Relaxed structures from a DFT study of an adlayer of C2H5 on Mo(110)

They can include metastable forms and reference structures, such as a clean host or a free molecule. Learned potentials proposed many of the starting structures, and made any amorphous part.

A slab (C12H30Mo64), relaxed in rev-vdW-DF2 with the first 32 atoms held:
106
Lattice="10.9074 0 0 -3.6358 10.2836 0 0 0 25" pbc="T T F"
Mo 0 0 6
Mo 2.727 0 6
Mo 5.454 0 6
Mo 8.181 0 6
Mo -0.909 2.571 6
Mo 1.818 2.571 6
Mo 4.545 2.571 6
Mo 7.272 2.571 6
Mo -1.818 5.142 6
Mo 0.909 5.142 6
Mo 3.636 5.142 6
Mo 6.363 5.142 6
Mo -2.727 7.713 6
Mo 0 7.713 6
Mo 2.727 7.713 6
Mo 5.454 7.713 6
Mo 0.909 1.285 8.226
Mo 3.636 1.285 8.226
Mo 6.363 1.285 8.226
Mo 9.089 1.285 8.226
Mo 0 3.856 8.226
Mo 2.727 3.856 8.226
Mo 5.454 3.856 8.226
Mo 8.181 3.856 8.226
Mo -0.909 6.427 8.226
Mo 1.818 6.427 8.226
Mo 4.545 6.427 8.226
Mo 7.272 6.427 8.226
Mo -1.818 8.998 8.226
Mo 0.909 8.998 8.226
Mo 3.636 8.998 8.226
Mo 6.363 8.998 8.226
Mo -1.806 5.148 10.432
Mo 2.729 7.721 10.445
Mo 4.525 10.271 10.45
Mo 0.014 0.013 10.454
Mo 2.718 0.014 10.475
Mo 5.442 0.006 10.477
Mo -0.906 2.566 10.456
Mo 1.841 2.574 10.493
Mo 4.544 2.574 10.495
Mo 7.274 2.563 10.463
Mo 0.911 5.146 10.461
Mo 3.633 5.136 10.473
Mo 6.341 5.121 10.451
Mo -2.731 7.722 10.456
Mo 0.005 7.725 10.478
Mo 5.457 7.706 10.453
Mo 6.464 1.312 12.608
Mo 9.169 1.289 12.633
Mo 8.19 3.844 12.595
Mo -0.021 3.932 12.594
Mo 2.708 3.868 12.649
Mo 1.774 6.442 12.619
Mo 7.319 6.417 12.586
Mo -0.963 6.452 12.627
Mo 4.592 6.475 12.595
Mo -1.911 8.988 12.646
Mo 0.976 8.973 12.613
Mo 6.287 8.974 12.592
Mo 0.852 1.235 12.701
Mo 3.563 1.282 12.712
Mo 5.449 3.885 12.7
Mo 3.623 9.031 12.661
C 6.741 3.061 14.385
C 1.515 4.736 14.402
C -2.17 7.124 14.444
C 4.787 8.183 14.426
H 0.398 4.49 14.524
C -0.036 9.916 14.453
H 7.802 3.397 14.628
H 4.932 4.387 14.65
H 1.47 5.877 14.564
H 7.674 6.709 14.594
H 4.822 7.048 14.593
H -2.366 8.221 14.642
H 5.884 8.458 14.591
C -0.39 1.532 14.651
H 9.375 1.458 14.679
H 3.791 1.893 14.669
H 6.748 1.968 14.686
H 0.747 9.126 14.701
H -0.984 9.503 14.843
H -0.238 2.571 14.997
C 3.936 0.9 15.229
C 5.764 3.851 15.243
H 4.99 0.904 15.542
H 7.148 9.821 15.545
H -1.319 5.495 15.631
H 2.173 3.127 15.736
C 2.133 4.226 15.72
C -1.382 6.594 15.657
H -0.355 6.992 15.666
H 2.995 8.403 15.662
C 4.045 8.737 15.66
H 4.048 9.838 15.656
C 0.091 0.592 15.769
H 6.26 4.676 15.775
H 1.178 0.678 15.915
H 3.152 4.613 15.852
H 5.213 3.224 15.958
H 3.289 1.034 16.112
H 1.54 4.551 16.595
H -1.86 6.884 16.611
H 4.512 8.398 16.604
H 10.521 0.839 16.736

A slab (C12H30Mo64), relaxed in rev-vdW-DF2 with the first 32 atoms held:
106
Lattice="10.9074 0 0 -3.6358 10.2836 0 0 0 25" pbc="T T F"
Mo 0 0 6
Mo 2.727 0 6
Mo 5.454 0 6
Mo 8.181 0 6
Mo -0.909 2.571 6
Mo 1.818 2.571 6
Mo 4.545 2.571 6
Mo 7.272 2.571 6
Mo -1.818 5.142 6
Mo 0.909 5.142 6
Mo 3.636 5.142 6
Mo 6.363 5.142 6
Mo -2.727 7.713 6
Mo 0 7.713 6
Mo 2.727 7.713 6
Mo 5.454 7.713 6
Mo 0.909 1.285 8.226
Mo 3.636 1.285 8.226
Mo 6.363 1.285 8.226
Mo 9.089 1.285 8.226
Mo 0 3.856 8.226
Mo 2.727 3.856 8.226
Mo 5.454 3.856 8.226
Mo 8.181 3.856 8.226
Mo -0.909 6.427 8.226
Mo 1.818 6.427 8.226
Mo 4.545 6.427 8.226
Mo 7.272 6.427 8.226
Mo -1.818 8.998 8.226
Mo 0.909 8.998 8.226
Mo 3.636 8.998 8.226
Mo 6.363 8.998 8.226
Mo 0.906 5.14 10.447
Mo 3.627 5.116 10.444
Mo 9.08 5.114 10.443
Mo -2.712 7.736 10.448
Mo 2.735 7.735 10.44
Mo 0.012 0.002 10.48
Mo 2.72 0.002 10.51
Mo 5.462 0.003 10.473
Mo 8.174 0.013 10.489
Mo 1.823 2.575 10.476
Mo 4.545 2.559 10.479
Mo 7.276 2.572 10.472
Mo 9.999 2.564 10.474
Mo 6.36 5.14 10.451
Mo 0.008 7.72 10.457
Mo 5.465 7.719 10.456
Mo 3.609 1.323 12.598
Mo 9.068 1.327 12.593
Mo 5.481 3.948 12.586
Mo 0.032 3.951 12.589
Mo 1.845 6.379 12.582
Mo 7.288 6.376 12.583
Mo -0.92 6.469 12.578
Mo 4.529 6.477 12.586
Mo 0.951 8.916 12.646
Mo 6.363 8.903 12.624
Mo 6.372 1.238 12.697
Mo 0.906 1.27 12.69
Mo 2.768 3.866 12.701
Mo 8.221 3.87 12.696
Mo -1.807 8.949 12.7
Mo 3.64 8.959 12.655
C 1.591 4.801 14.419
C 7.032 4.787 14.413
C -0.666 7.969 14.429
C 4.732 8.038 14.446
C 4.824 0.69 14.467
C 10.252 0.767 14.5
H 1.554 5.912 14.648
H 6.987 5.898 14.646
H 4.7 6.894 14.583
H 5.839 8.22 14.624
H 3.812 1.131 14.727
H 9.25 1.228 14.749
H 1.419 1.646 14.739
H 6.886 1.599 14.723
H 3.407 3.516 14.736
H 8.874 3.539 14.725
H 0.557 4.448 14.702
H 5.998 4.426 14.693
H -0.739 6.856 14.652
H 0.392 8.193 14.725
H -2.407 9.332 14.722
H 1.141 9.932 14.839
H 6.536 10.017 14.881
C 5.895 1.435 15.264
C 0.432 1.499 15.287
C 8.092 4.139 15.304
C 2.65 4.151 15.31
C -1.65 8.727 15.312
H 5.552 2.438 15.554
H 0.108 2.509 15.573
H 2.924 8.397 15.633
C 4.009 8.58 15.693
H 3.268 4.907 15.818
H 8.686 4.894 15.84
H 4.165 9.665 15.784
H -2.27 8.055 15.927
H 7.668 3.423 16.024
H -1.14 9.461 15.956
H 2.22 3.462 16.054
H 0.729 0.945 16.195
H 6.198 0.878 16.167
H 4.383 8.109 16.622

A slab (C12H30Mo64), relaxed in rev-vdW-DF2 with the first 32 atoms held:
106
Lattice="10.9074 0 0 -3.6358 10.2836 0 0 0 25" pbc="T T F"
Mo 0 0 6
Mo 2.727 0 6
Mo 5.454 0 6
Mo 8.181 0 6
Mo -0.909 2.571 6
Mo 1.818 2.571 6
Mo 4.545 2.571 6
Mo 7.272 2.571 6
Mo -1.818 5.142 6
Mo 0.909 5.142 6
Mo 3.636 5.142 6
Mo 6.363 5.142 6
Mo -2.727 7.713 6
Mo 0 7.713 6
Mo 2.727 7.713 6
Mo 5.454 7.713 6
Mo 0.909 1.285 8.226
Mo 3.636 1.285 8.226
Mo 6.363 1.285 8.226
Mo 9.089 1.285 8.226
Mo 0 3.856 8.226
Mo 2.727 3.856 8.226
Mo 5.454 3.856 8.226
Mo 8.181 3.856 8.226
Mo -0.909 6.427 8.226
Mo 1.818 6.427 8.226
Mo 4.545 6.427 8.226
Mo 7.272 6.427 8.226
Mo -1.818 8.998 8.226
Mo 0.909 8.998 8.226
Mo 3.636 8.998 8.226
Mo 6.363 8.998 8.226
Mo -1.806 5.147 10.432
Mo 0.015 0.013 10.456
Mo 2.717 0.016 10.474
Mo 5.447 0.001 10.48
Mo -0.906 2.564 10.456
Mo 1.84 2.574 10.491
Mo 4.542 2.576 10.489
Mo 7.275 2.563 10.463
Mo 0.913 5.147 10.46
Mo 3.633 5.134 10.473
Mo 6.341 5.122 10.451
Mo 0.003 7.724 10.479
Mo 2.735 7.723 10.451
Mo 5.454 7.707 10.451
Mo 8.176 7.721 10.454
Mo 4.528 10.266 10.456
Mo 6.453 1.34 12.59
Mo 9.17 1.292 12.631
Mo 8.192 3.844 12.595
Mo -0.022 3.934 12.592
Mo 2.711 3.867 12.647
Mo -0.963 6.449 12.627
Mo 1.773 6.437 12.619
Mo 7.319 6.417 12.583
Mo 4.59 6.469 12.591
Mo 0.951 8.969 12.596
Mo 6.294 8.971 12.586
Mo 0.846 1.232 12.701
Mo 3.565 1.281 12.706
Mo 5.45 3.888 12.703
Mo -1.911 8.987 12.65
Mo 3.624 9.03 12.708
C 6.742 3.068 14.393
C 1.517 4.73 14.401
C -2.173 7.11 14.448
C 4.836 8.14 14.412
H 0.401 4.483 14.522
C -0.053 9.904 14.453
H 7.803 3.404 14.634
H 1.471 5.872 14.563
H 7.671 6.693 14.594
C -0.386 1.53 14.654
H 9.378 1.464 14.679
H 3.779 1.877 14.683
H 6.747 1.977 14.688
H 4.935 4.394 14.66
H 4.819 7.036 14.669
H -2.368 8.204 14.652
H 5.889 8.452 14.672
H 0.696 9.09 14.712
H 3.076 9.514 14.699
H -1.018 9.516 14.83
H -0.228 2.568 14.996
C 3.932 0.882 15.235
C 5.764 3.856 15.253
C 3.838 8.891 15.288
H 4.989 0.887 15.54
H -1.323 5.472 15.625
H 7.147 9.82 15.557
H 2.166 3.122 15.74
C 2.132 4.221 15.72
C -1.385 6.571 15.658
H -0.358 6.969 15.669
C 0.086 0.593 15.778
H 6.26 4.679 15.79
H 1.172 0.679 15.933
H 3.154 4.602 15.851
H 3.219 8.211 15.892
H 4.334 9.634 15.933
H 5.212 3.226 15.965
H 3.297 1.008 16.128
H 1.541 4.552 16.594
H -1.863 6.856 16.614
H 10.511 0.845 16.742

A slab (C14H35Mo64), relaxed in rev-vdW-DF2 with the first 32 atoms held:
113
Lattice="10.9074 0 0 -3.6358 10.2836 0 0 0 25" pbc="T T F"
Mo 0 0 6
Mo 2.727 0 6
Mo 5.454 0 6
Mo 8.181 0 6
Mo -0.909 2.571 6
Mo 1.818 2.571 6
Mo 4.545 2.571 6
Mo 7.272 2.571 6
Mo -1.818 5.142 6
Mo 0.909 5.142 6
Mo 3.636 5.142 6
Mo 6.363 5.142 6
Mo -2.727 7.713 6
Mo 0 7.713 6
Mo 2.727 7.713 6
Mo 5.454 7.713 6
Mo 0.909 1.285 8.226
Mo 3.636 1.285 8.226
Mo 6.363 1.285 8.226
Mo 9.089 1.285 8.226
Mo 0 3.856 8.226
Mo 2.727 3.856 8.226
Mo 5.454 3.856 8.226
Mo 8.181 3.856 8.226
Mo -0.909 6.427 8.226
Mo 1.818 6.427 8.226
Mo 4.545 6.427 8.226
Mo 7.272 6.427 8.226
Mo -1.818 8.998 8.226
Mo 0.909 8.998 8.226
Mo 3.636 8.998 8.226
Mo 6.363 8.998 8.226
Mo 7.263 2.562 10.446
Mo 0.914 5.147 10.445
Mo 3.631 5.142 10.43
Mo 9.08 5.143 10.447
Mo 0.004 0.013 10.467
Mo 8.198 0.001 10.453
Mo 1.815 2.546 10.471
Mo -0.902 2.574 10.454
Mo 4.531 2.573 10.454
Mo 6.366 5.169 10.471
Mo -0.012 7.711 10.462
Mo 2.723 7.742 10.464
Mo 5.47 7.723 10.482
Mo 8.167 7.739 10.487
Mo -0.901 10.27 10.492
Mo 1.818 10.281 10.471
Mo 9.063 1.336 12.579
Mo 3.65 1.355 12.612
Mo 6.38 1.35 12.636
Mo -0.03 3.849 12.596
Mo 5.367 3.842 12.56
Mo 8.186 3.899 12.587
Mo -0.896 6.449 12.59
Mo 1.85 6.354 12.607
Mo 4.56 6.446 12.616
Mo 3.547 9.026 12.612
Mo 0.914 1.272 12.707
Mo 2.701 3.919 12.658
Mo 0.955 8.948 12.739
Mo 6.372 8.912 12.721
Mo -1.831 8.988 12.656
Mo 7.3 6.344 12.752
C -0.373 2.123 14.387
C 5.251 2.238 14.427
C 5.907 7.415 14.427
C -0.734 8.117 14.422
H 5.034 3.369 14.468
H 0.385 8.222 14.528
H 5.841 9.704 14.505
H 4.188 1.84 14.612
H 7.89 3.72 14.578
C 1.955 4.884 14.604
H 1.746 6.004 14.645
H 4.928 6.858 14.625
H -0.806 6.981 14.563
H 3.278 9.773 14.625
H 1.519 0.918 14.663
H 9.507 1.718 14.656
H -0.478 3.211 14.656
C 7.671 4.839 14.667
C 2.328 9.154 14.666
H 0.973 4.487 14.928
H 6.672 6.786 14.918
H 1.605 9.943 14.937
H 6.63 4.801 15.036
C 0.696 1.472 15.25
C 5.867 8.751 15.164
H 3.942 5.052 15.542
H -1.27 5.265 15.553
H 3.193 7.383 15.642
H 7.08 2.097 15.657
C 2.951 4.615 15.747
H 4.943 8.876 15.745
C 5.988 2.013 15.774
H 1.255 2.214 15.838
C 8.569 5.304 15.82
C 2.459 8.177 15.839
H -2.342 8.669 15.823
C -1.247 8.698 15.753
H 6.725 8.877 15.836
H -0.933 9.748 15.849
H 0.295 0.697 15.918
H 3.099 3.534 15.894
H 8.342 6.336 16.13
H 1.507 7.675 16.078
H 5.78 1.02 16.192
H 5.675 2.758 16.527
H -0.845 8.149 16.624
H 8.428 4.664 16.712
H 2.589 5.029 16.706
H 2.775 8.701 16.761

A slab (C14H35Mo64), relaxed in rev-vdW-DF2 with the first 32 atoms held:
113
Lattice="10.9074 0 0 -3.6358 10.2836 0 0 0 25" pbc="T T F"
Mo 0 0 6
Mo 2.727 0 6
Mo 5.454 0 6
Mo 8.181 0 6
Mo -0.909 2.571 6
Mo 1.818 2.571 6
Mo 4.545 2.571 6
Mo 7.272 2.571 6
Mo -1.818 5.142 6
Mo 0.909 5.142 6
Mo 3.636 5.142 6
Mo 6.363 5.142 6
Mo -2.727 7.713 6
Mo 0 7.713 6
Mo 2.727 7.713 6
Mo 5.454 7.713 6
Mo 0.909 1.285 8.226
Mo 3.636 1.285 8.226
Mo 6.363 1.285 8.226
Mo 9.089 1.285 8.226
Mo 0 3.856 8.226
Mo 2.727 3.856 8.226
Mo 5.454 3.856 8.226
Mo 8.181 3.856 8.226
Mo -0.909 6.427 8.226
Mo 1.818 6.427 8.226
Mo 4.545 6.427 8.226
Mo 7.272 6.427 8.226
Mo -1.818 8.998 8.226
Mo 0.909 8.998 8.226
Mo 3.636 8.998 8.226
Mo 6.363 8.998 8.226
Mo 8.196 0.002 10.428
Mo -1.81 5.12 10.438
Mo 0.902 5.148 10.44
Mo 3.631 5.133 10.435
Mo 2.72 7.743 10.443
Mo 0.002 0.005 10.482
Mo 5.435 0.003 10.482
Mo 1.809 2.567 10.509
Mo 4.533 2.572 10.463
Mo 7.265 2.57 10.461
Mo 9.98 2.59 10.474
Mo 6.375 5.138 10.473
Mo -2.729 7.727 10.48
Mo -0.016 7.722 10.451
Mo 5.455 7.717 10.453
Mo -0.901 10.266 10.511
Mo 0.885 1.272 12.635
Mo 6.4 1.291 12.565
Mo 9.057 1.324 12.585
Mo 2.69 3.906 12.645
Mo 5.389 3.859 12.61
Mo 1.849 6.391 12.556
Mo 4.549 6.432 12.608
Mo 7.304 6.417 12.58
Mo -0.919 6.482 12.579
Mo 3.581 8.999 12.597
Mo 3.633 1.335 12.71
Mo -0.032 3.889 12.695
Mo 6.305 8.93 12.669
Mo -1.8 9.009 12.707
Mo 8.156 3.938 12.786
Mo 1.002 8.944 12.776
C 5.176 2.121 14.347
C -0.385 1.994 14.401
C 1.624 4.893 14.437
C 6.028 7.257 14.364
C -0.674 8.015 14.399
H 9.427 1.663 14.544
H 1.592 6.039 14.496
H 3.047 1.336 14.642
H -0.554 3.109 14.57
H 5.324 3.21 14.628
H 5.102 6.615 14.588
H -0.7 6.899 14.633
H 3.474 9.489 14.593
H 5.854 9.524 14.609
H 6.138 1.641 14.694
H 0.53 4.694 14.655
H 0.354 8.314 14.708
C 2.426 9.056 14.694
H -2.43 9.376 14.681
H 6.849 6.635 14.796
C 7.789 4.284 15.023
H 6.739 4.618 15.115
H 1.923 9.941 15.104
C 4.029 1.585 15.198
C 5.91 8.539 15.192
H 8.396 5.171 15.287
C -1.677 8.743 15.271
H 3.132 7.145 15.514
H 1.387 1.541 15.636
H 3.464 4.571 15.6
H 4.29 0.667 15.741
C 0.292 1.495 15.695
C 2.37 4.505 15.726
H 7.686 2.217 15.84
H -2.293 8.039 15.848
C 2.511 8.004 15.809
H 4.976 8.557 15.768
H 0.017 0.454 15.904
H 3.693 2.331 15.929
H 6.742 8.655 15.895
H 2.108 3.485 16.026
H -1.201 9.463 15.953
C 8.027 3.228 16.118
H 1.522 7.605 16.094
H 9.092 3.146 16.373
H -0.014 2.094 16.572
H 2.092 5.168 16.566
H 2.947 8.432 16.731
H 7.502 3.499 17.052

A slab (C14H35Mo64), relaxed in rev-vdW-DF2 with the first 32 atoms held:
113
Lattice="10.9074 0 0 -3.6358 10.2836 0 0 0 25" pbc="T T F"
Mo 0 0 6
Mo 2.727 0 6
Mo 5.454 0 6
Mo 8.181 0 6
Mo -0.909 2.571 6
Mo 1.818 2.571 6
Mo 4.545 2.571 6
Mo 7.272 2.571 6
Mo -1.818 5.142 6
Mo 0.909 5.142 6
Mo 3.636 5.142 6
Mo 6.363 5.142 6
Mo -2.727 7.713 6
Mo 0 7.713 6
Mo 2.727 7.713 6
Mo 5.454 7.713 6
Mo 0.909 1.285 8.226
Mo 3.636 1.285 8.226
Mo 6.363 1.285 8.226
Mo 9.089 1.285 8.226
Mo 0 3.856 8.226
Mo 2.727 3.856 8.226
Mo 5.454 3.856 8.226
Mo 8.181 3.856 8.226
Mo -0.909 6.427 8.226
Mo 1.818 6.427 8.226
Mo 4.545 6.427 8.226
Mo 7.272 6.427 8.226
Mo -1.818 8.998 8.226
Mo 0.909 8.998 8.226
Mo 3.636 8.998 8.226
Mo 6.363 8.998 8.226
Mo 8.201 0.006 10.447
Mo 7.261 2.559 10.445
Mo 0.916 5.149 10.441
Mo 3.634 5.141 10.431
Mo 9.08 5.141 10.444
Mo 0.011 0.005 10.472
Mo 1.822 2.549 10.471
Mo -0.905 2.578 10.451
Mo 4.53 2.568 10.454
Mo 6.368 5.169 10.47
Mo -0.014 7.713 10.464
Mo 2.725 7.741 10.46
Mo 5.467 7.718 10.478
Mo 8.17 7.74 10.494
Mo -0.901 10.262 10.497
Mo 1.814 10.281 10.482
Mo 0.907 1.29 12.646
Mo 6.378 1.347 12.634
Mo 9.072 1.337 12.581
Mo 3.627 1.357 12.628
Mo -0.023 3.844 12.596
Mo 5.369 3.84 12.558
Mo 8.19 3.898 12.582
Mo 1.858 6.361 12.605
Mo 4.561 6.444 12.614
Mo -0.897 6.453 12.587
Mo 3.553 9.027 12.618
Mo 2.704 3.917 12.66
Mo 6.338 8.909 12.698
Mo -1.811 9.001 12.711
Mo 0.981 8.95 12.735
Mo 7.307 6.338 12.752
C -0.323 2.112 14.403
C 5.246 2.235 14.421
C 5.91 7.414 14.414
C -0.672 8.056 14.398
H -0.497 3.237 14.517
H 5.035 3.369 14.463
H 5.872 9.698 14.524
H 4.178 1.844 14.61
H 9.509 1.759 14.596
H 7.87 3.702 14.562
C 1.955 4.894 14.601
H 1.759 6.016 14.642
H 4.944 6.839 14.625
H 3.299 9.769 14.63
C 7.685 4.827 14.67
H -0.739 6.958 14.658
H 0.371 8.302 14.68
C 2.352 9.148 14.673
H -2.381 9.49 14.652
H 0.97 4.503 14.919
H 6.695 6.786 14.883
H 1.63 9.939 14.942
H 6.646 4.809 15.044
C 5.867 8.74 15.17
C -1.616 8.878 15.254
H 1.546 1.816 15.522
H 3.943 5.024 15.544
H -1.24 5.208 15.543
H 3.209 7.372 15.649
C 0.459 1.711 15.671
H 7.066 2.115 15.663
C 2.943 4.609 15.746
H 4.935 8.863 15.737
C 5.976 2.012 15.772
C 8.603 5.239 15.827
C 2.485 8.174 15.849
H -1.078 9.644 15.834
H 0.258 0.668 15.948
H 3.062 3.525 15.899
H -2.228 8.261 15.925
H 6.712 8.848 15.861
H 1.532 7.681 16.102
H 5.783 1.013 16.181
H 8.378 6.255 16.189
H 0.177 2.34 16.536
H 5.643 2.745 16.528
H 8.476 4.562 16.693
H 2.585 5.034 16.703
H 2.816 8.699 16.766

A slab (C18H45Mo64), relaxed in rev-vdW-DF2 with the first 32 atoms held:
127
Lattice="10.9074 0 0 -3.6358 10.2836 0 0 0 25" pbc="T T F"
Mo 0 0 6
Mo 2.727 0 6
Mo 5.454 0 6
Mo 8.181 0 6
Mo -0.909 2.571 6
Mo 1.818 2.571 6
Mo 4.545 2.571 6
Mo 7.272 2.571 6
Mo -1.818 5.142 6
Mo 0.909 5.142 6
Mo 3.636 5.142 6
Mo 6.363 5.142 6
Mo -2.727 7.713 6
Mo 0 7.713 6
Mo 2.727 7.713 6
Mo 5.454 7.713 6
Mo 0.909 1.285 8.226
Mo 3.636 1.285 8.226
Mo 6.363 1.285 8.226
Mo 9.089 1.285 8.226
Mo 0 3.856 8.226
Mo 2.727 3.856 8.226
Mo 5.454 3.856 8.226
Mo 8.181 3.856 8.226
Mo -0.909 6.427 8.226
Mo 1.818 6.427 8.226
Mo 4.545 6.427 8.226
Mo 7.272 6.427 8.226
Mo -1.818 8.998 8.226
Mo 0.909 8.998 8.226
Mo 3.636 8.998 8.226
Mo 6.363 8.998 8.226
Mo 10.875 0.032 10.415
Mo 4.547 2.555 10.448
Mo 7.276 2.584 10.45
Mo -1.774 5.139 10.435
Mo 6.396 5.127 10.441
Mo -2.715 7.72 10.444
Mo 5.446 7.718 10.443
Mo 2.712 0.026 10.491
Mo 5.455 0.014 10.497
Mo 8.192 0.006 10.461
Mo 1.837 2.548 10.453
Mo 9.987 2.566 10.493
Mo 3.624 5.142 10.456
Mo 0.911 5.162 10.485
Mo 0.033 7.717 10.499
Mo 2.713 7.733 10.473
Mo 0.069 3.806 12.536
Mo 7.358 6.438 12.537
Mo -1.885 9.026 12.538
Mo 6.302 1.23 12.579
Mo 9.05 1.249 12.633
Mo 2.845 3.873 12.588
Mo 5.514 3.943 12.572
Mo 4.625 6.458 12.569
Mo 0.734 8.911 12.696
Mo 3.543 8.936 12.68
Mo 6.35 8.928 12.704
Mo 0.943 1.282 12.8
Mo 3.665 1.345 12.793
Mo 8.132 3.93 12.782
Mo -0.848 6.317 12.788
Mo 1.947 6.31 12.833
C 2.246 8.158 14.349
C 10.114 0.455 14.376
H 7.01 6.45 14.449
C 6.27 7.336 14.436
H 8.345 1.804 14.504
H -0.229 3.789 14.457
H 2.855 3.91 14.54
H 5.635 4.029 14.535
C -0.943 4.707 14.451
H 5.265 6.793 14.525
H -1.252 7.118 14.535
C -0.893 8.207 14.466
H -1.933 8.72 14.473
H 6.216 0.807 14.588
H 3.071 1.962 14.637
C 6.758 3.782 14.643
H 8.963 4.168 14.575
H 4.259 9.131 14.629
H 0.24 0.75 14.674
C 5.104 1.015 14.69
C 2.435 4.966 14.688
H 2.007 7.108 14.699
H 1.32 8.69 14.659
H 6.455 9.665 14.666
C 2.11 1.385 14.769
H 4.751 0.01 14.934
H 6.739 2.711 14.854
H 1.425 4.756 15.042
H 2.413 0.382 15.086
C 9.105 1.261 15.168
C 3.38 8.697 15.21
H 9.579 2.071 15.741
H 4.28 5.653 15.703
H 8.479 0.654 15.84
H 0.948 2.976 15.798
H 3.832 7.907 15.819
H 4.607 2.863 15.854
C -0.73 5.227 15.895
C 3.234 5.399 15.929
H 7.437 5.456 15.947
C 6.505 7.851 15.882
C -0.455 8.454 15.93
H 3.04 9.511 15.868
C 4.916 1.818 15.997
C 1.49 2.05 16.019
C 7.088 4.422 16.004
H 0.223 5.758 16
H 7.538 8.21 15.996
H -0.204 9.507 16.125
H -1.525 5.922 16.187
H 0.421 7.851 16.206
H 5.841 8.681 16.159
H 2.768 6.264 16.428
H 0.781 1.358 16.502
H 7.882 3.845 16.503
H 4.144 1.336 16.616
H 5.836 1.836 16.607
H -0.736 4.404 16.634
H 6.342 7.056 16.631
H -1.258 8.183 16.638
H 6.215 4.404 16.681
H 3.254 4.588 16.681
H 2.253 2.293 16.778

A slab (C18H45Mo64), relaxed in rev-vdW-DF2 with the first 32 atoms held:
127
Lattice="10.9074 0 0 -3.6358 10.2836 0 0 0 25" pbc="T T F"
Mo 0 0 6
Mo 2.727 0 6
Mo 5.454 0 6
Mo 8.181 0 6
Mo -0.909 2.571 6
Mo 1.818 2.571 6
Mo 4.545 2.571 6
Mo 7.272 2.571 6
Mo -1.818 5.142 6
Mo 0.909 5.142 6
Mo 3.636 5.142 6
Mo 6.363 5.142 6
Mo -2.727 7.713 6
Mo 0 7.713 6
Mo 2.727 7.713 6
Mo 5.454 7.713 6
Mo 0.909 1.285 8.226
Mo 3.636 1.285 8.226
Mo 6.363 1.285 8.226
Mo 9.089 1.285 8.226
Mo 0 3.856 8.226
Mo 2.727 3.856 8.226
Mo 5.454 3.856 8.226
Mo 8.181 3.856 8.226
Mo -0.909 6.427 8.226
Mo 1.818 6.427 8.226
Mo 4.545 6.427 8.226
Mo 7.272 6.427 8.226
Mo -1.818 8.998 8.226
Mo 0.909 8.998 8.226
Mo 3.636 8.998 8.226
Mo 6.363 8.998 8.226
Mo 8.188 0.003 10.448
Mo 10.878 0.03 10.41
Mo 7.268 2.587 10.434
Mo -1.777 5.133 10.438
Mo 6.399 5.126 10.449
Mo -2.72 7.723 10.45
Mo 2.713 0.023 10.497
Mo 5.454 0.015 10.496
Mo 1.839 2.546 10.455
Mo 4.547 2.553 10.454
Mo 9.993 2.573 10.469
Mo 3.629 5.14 10.46
Mo 0.914 5.163 10.484
Mo 0.03 7.716 10.503
Mo 2.708 7.731 10.473
Mo 5.446 7.718 10.452
Mo 0.069 3.809 12.521
Mo 7.363 6.441 12.537
Mo -1.907 9.036 12.547
Mo 6.326 1.235 12.594
Mo 9.022 1.273 12.562
Mo 2.851 3.873 12.595
Mo 5.521 3.93 12.585
Mo 4.625 6.453 12.578
Mo 0.719 8.899 12.71
Mo 3.542 8.944 12.674
Mo 6.344 8.956 12.724
Mo 0.914 1.272 12.804
Mo 3.66 1.346 12.795
Mo 8.14 3.887 12.805
Mo -0.856 6.314 12.787
Mo 1.952 6.306 12.832
C 2.26 8.149 14.342
C 9.95 0.576 14.429
C -0.95 4.681 14.441
H 7.034 6.485 14.45
C 6.284 7.363 14.436
H -0.203 3.793 14.452
H 5.651 3.818 14.543
H 5.289 6.806 14.544
H -1.234 7.119 14.53
C -0.875 8.21 14.461
H -1.919 8.717 14.473
H 0.119 0.834 14.64
H 6.224 0.817 14.584
H 3.066 1.923 14.625
H 2.797 3.884 14.552
H 8.977 4.098 14.576
H 1.324 8.673 14.646
H 4.231 9.191 14.65
H 6.372 9.744 14.603
C 5.106 1.012 14.68
C 6.795 3.734 14.651
C 2.425 4.958 14.692
H 2.029 7.1 14.698
C 2.093 1.357 14.753
H 4.766 0.001 14.921
H 6.931 2.665 14.851
H 2.387 0.353 15.073
H 1.413 4.786 15.059
C 3.378 8.7 15.219
H 8.1 0.957 15.569
C 9.181 1.138 15.645
H 9.322 2.225 15.715
H 4.301 5.613 15.666
H 0.86 2.906 15.771
H 3.858 7.907 15.799
H 4.583 2.845 15.855
C -0.763 5.215 15.883
C 3.254 5.384 15.914
H 7.366 5.473 15.922
C 6.531 7.904 15.87
C -0.444 8.451 15.93
H 3.014 9.479 15.905
C 4.912 1.806 15.991
C 1.485 2.036 16.002
C 7.049 4.429 16
H 0.181 5.762 15.993
H 7.543 8.328 15.951
H -0.198 9.503 16.129
H -1.572 5.9 16.161
H 0.434 7.85 16.204
H 5.827 8.697 16.152
H 2.816 6.263 16.414
H 0.851 1.317 16.544
H 7.841 3.896 16.549
H 9.529 0.699 16.6
H 4.153 1.309 16.614
H 5.837 1.838 16.592
H -0.761 4.397 16.627
H 6.153 4.407 16.644
H 6.436 7.11 16.631
H -1.248 8.172 16.634
H 2.26 2.371 16.712
H 3.271 4.58 16.674
